Relaxed crystal structures

Na3SmBr6 (R-3), relaxed in r2SCAN+rVV10:
{"group": "R-3", "cell": {"a": 7.286, "c": 20.165}, "sites": [["Na", "3a", 0, 0, 0], ["Na", "6c", 0, 0, 0.3118], ["Sm", "3b", 0, 0, 0.5], ["Br", "18f", 0.0131, 0.3638, 0.252]]}

Na2PtBr6 (P-31m), relaxed in r2SCAN+rVV10:
{"group": "P-31m", "cell": {"a": 6.716, "c": 6.292}, "sites": [["Pt", "1a", 0, 0, 0], ["Na", "2d", "1/3", "2/3", 0.5], ["Br", "6k", 0.3077, 0, 0.2199]]}

Na2PtBr6 (P-31m), relaxed in r2SCAN+rVV10:
{"group": "P-31m", "cell": {"a": 6.966, "c": 6.361}, "sites": [["Pt", "1a", 0, 0, 0], ["Na", "2c", "1/3", "2/3", 0], ["Br", "6k", 0.2885, 0, 0.2319]]}

NaAuBr4 (P-1), relaxed in r2SCAN+rVV10:
{"group": "P-1", "cell": {"a": 4.217, "b": 7.952, "c": 6.302, "alpha": 92.72, "beta": 98.54, "gamma": 59.38}, "sites": [["Au", "1a", 0, 0, 0], ["Na", "1c", 0, 0.5, 0], ["Br", "2i", 0.2128, 0.1687, 0.2682], ["Br", "2i", 0.3519, 0.7039, 0.2355]]}

Na2PdBr6 (R-3), relaxed in r2SCAN+rVV10:
{"group": "R-3", "cell": {"a": 6.997, "c": 17.202}, "sites": [["Pd", "3a", 0, 0, 0], ["Na", "6c", 0, 0, 0.3059], ["Br", "18f", 0.2627, -0.0482, 0.0842]]}

NaAgPdBr6 (R3), relaxed in r2SCAN+rVV10:
{"group": "R3", "cell": {"a": 6.899, "c": 17.272}, "sites": [["Pd", "3a", 0, 0, 0], ["Na", "3a", 0, 0, 0.3125], ["Ag", "3a", 0, 0, 0.6957], ["Br", "9b", 0.2778, -0.0295, 0.085], ["Br", "9b", -0.2693, 0.0436, -0.0839]]}

NaCuPdBr6 (R3), relaxed in r2SCAN+rVV10:
{"group": "R3", "cell": {"a": 6.66, "c": 17.839}, "sites": [["Pd", "3a", 0, 0, 0], ["Na", "3a", 0, 0, 0.3233], ["Cu", "3a", 0, 0, 0.6911], ["Br", "9b", 0.3126, 0.011, 0.0831], ["Br", "9b", -0.2836, 0.0428, -0.0811]]}

NaCuPdBr6 (R3), relaxed in r2SCAN:
{"group": "R3", "cell": {"a": 6.735, "c": 18.666}, "sites": [["Pd", "3a", 0, 0, 0], ["Na", "3a", 0, 0, 0.3244], ["Cu", "3a", 0, 0, 0.7037], ["Br", "9b", 0.3101, 0.0123, 0.0802], ["Br", "9b", -0.2825, 0.0359, -0.0775]]}

Cs2NaAgBr6 (I4/m), relaxed in r2SCAN+rVV10:
{"group": "I4/m", "cell": {"a": 7.599, "c": 11.523}, "sites": [["Ag", "2a", 0, 0, 0], ["Na", "2b", 0, 0, 0.5], ["Cs", "4d", 0, 0.5, 0.25], ["Br", "4e", 0, 0, 0.2634], ["Br", "8h", 0.2276, 0.2374, 0]]}

NaAgPdBr6 (R3), relaxed in r2SCAN+rVV10:
{"group": "R3", "cell": {"a": 6.852, "c": 17.854}, "sites": [["Pd", "3a", 0, 0, 0], ["Na", "3a", 0, 0, 0.3142], ["Ag", "3a", 0, 0, 0.5005], ["Br", "9b", 0.2921, -0.016, 0.0808], ["Br", "9b", -0.2791, 0.0271, -0.084]]}

NaCuPdBr6 (R3), relaxed in r2SCAN+rVV10:
{"group": "R3", "cell": {"a": 6.735, "c": 17.311}, "sites": [["Pd", "3a", 0, 0, 0], ["Na", "3a", 0, 0, 0.3033], ["Cu", "3a", 0, 0, 0.4971], ["Br", "9b", 0.2902, -0.035, 0.0838], ["Br", "9b", -0.2722, 0.0538, -0.0866]]}

Na2CuAuBr6 (P1), relaxed in r2SCAN+rVV10:
{"group": "P1", "cell": {"a": 7.262, "b": 7.991, "c": 7.31, "alpha": 57.79, "beta": 55.84, "gamma": 54.82}, "sites": [["Au", "1a", 0, 0, 0], ["Cu", "1a", 0.5008, 0.4975, 0.4997], ["Na", "1a", 0.2776, 0.3073, 0.3315], ["Na", "1a", 0.8064, 0.816, 0.7967], ["Br", "1a", 0.7548, 0.1306, 0.3453], ["Br", "1a", 0.2493, 0.8786, 0.6484], ["Br", "1a", 0.3515, 0.7539, 0.1334], ["Br", "1a", 0.6379, 0.2277, 0.8784], ["Br", "1a", 0.1646, 0.406, 0.7244], ["Br", "1a", 0.8279, 0.5996, 0.2707]]}

Na2CuAuBr6 (P1), relaxed in r2SCAN:
{"group": "P1", "cell": {"a": 7.345, "b": 8.193, "c": 7.424, "alpha": 57.44, "beta": 55.46, "gamma": 54.39}, "sites": [["Au", "1a", 0, 0, 0], ["Cu", "1a", 0.5094, 0.489, 0.4862], ["Na", "1a", 0.2755, 0.3014, 0.3354], ["Na", "1a", 0.8132, 0.8151, 0.7948], ["Br", "1a", 0.7561, 0.1307, 0.3394], ["Br", "1a", 0.248, 0.8802, 0.654], ["Br", "1a", 0.3492, 0.7597, 0.1308], ["Br", "1a", 0.6402, 0.2208, 0.8815], ["Br", "1a", 0.1708, 0.4088, 0.7149], ["Br", "1a", 0.8279, 0.5935, 0.2691]]}

Na2CuAuBr6 (Cm), relaxed in r2SCAN+rVV10:
{"group": "Cm", "cell": {"a": 7.4, "b": 11.89, "c": 6.686, "beta": 86.67}, "sites": [["Au", "2a", 0, 0, 0], ["Na", "4b", -0.024, 0.3375, 0.983], ["Cu", "2a", 0.6493, 0, 0.3947], ["Br", "4b", 0.8551, 0.1479, 0.232], ["Br", "4b", 0.1406, 0.1484, 0.7746], ["Br", "2a", 0.3582, 0, 0.2768], ["Br", "2a", 0.6584, 0, 0.7424]]}

Na2CuAuBr6 (P1), relaxed in r2SCAN+rVV10:
{"group": "P1", "cell": {"a": 8.141, "b": 7.24, "c": 7.321, "alpha": 56.91, "beta": 51.2, "gamma": 59.75}, "sites": [["Au", "1a", 0, 0, 0], ["Cu", "1a", 0.3327, 0.3319, 0.3016], ["Na", "1a", 0.823, 0.8061, 0.8104], ["Na", "1a", 0.5108, 0.5243, 0.5095], ["Br", "1a", 0.4163, 0.6887, 0.1133], ["Br", "1a", 0.5546, 0.2269, 0.9387], ["Br", "1a", 0.1135, 0.3796, 0.7174], ["Br", "1a", 0.938, 0.6058, 0.2075], ["Br", "1a", 0.7481, 0.0922, 0.396], ["Br", "1a", 0.222, 0.9631, 0.5659]]}
